Relaxed crystal structures

Co2BeB2 (P4/mbm), relaxed in r2SCAN:
{"group": "P4/mbm", "cell": {"a": 5.371, "c": 2.664}, "sites": [["Co", "4g", 0.1751, 0.6751, 0], ["Be", "2b", 0, 0, 0.5], ["B", "4h", 0.3813, 0.8813, 0.5]]}

MnCo3B4 (Pm), no spin, relaxed in r2SCAN:
{"group": "Pm", "cell": {"a": 3.933, "b": 2.994, "c": 5.202, "beta": 90.44}, "sites": [["Mn", "1a", 0, 0, 0], ["Co", "1a", 0.2432, 0, 0.4954], ["Co", "1b", 0.4931, 0.5, 0.1379], ["Co", "1b", 0.746, 0.5, 0.6414], ["B", "1a", 0.4964, 0, 0.8526], ["B", "1a", 0.7423, 0, 0.356], ["B", "1b", 0.2546, 0.5, 0.7788], ["B", "1b", 0.9872, 0.5, 0.2876]]}

Sm2Co5B4 (Fmmm), relaxed in r2SCAN:
{"group": "Fmmm", "cell": {"a": 5.081, "b": 9.413, "c": 10.562}, "sites": [["Sm", "8i", 0, 0, 0.3558], ["Co", "4a", 0, 0, 0], ["Co", "8e", 0.25, 0.25, 0], ["Co", "8f", 0.25, 0.25, 0.25], ["B", "16m", 0, 0.1623, 0.1286]]}
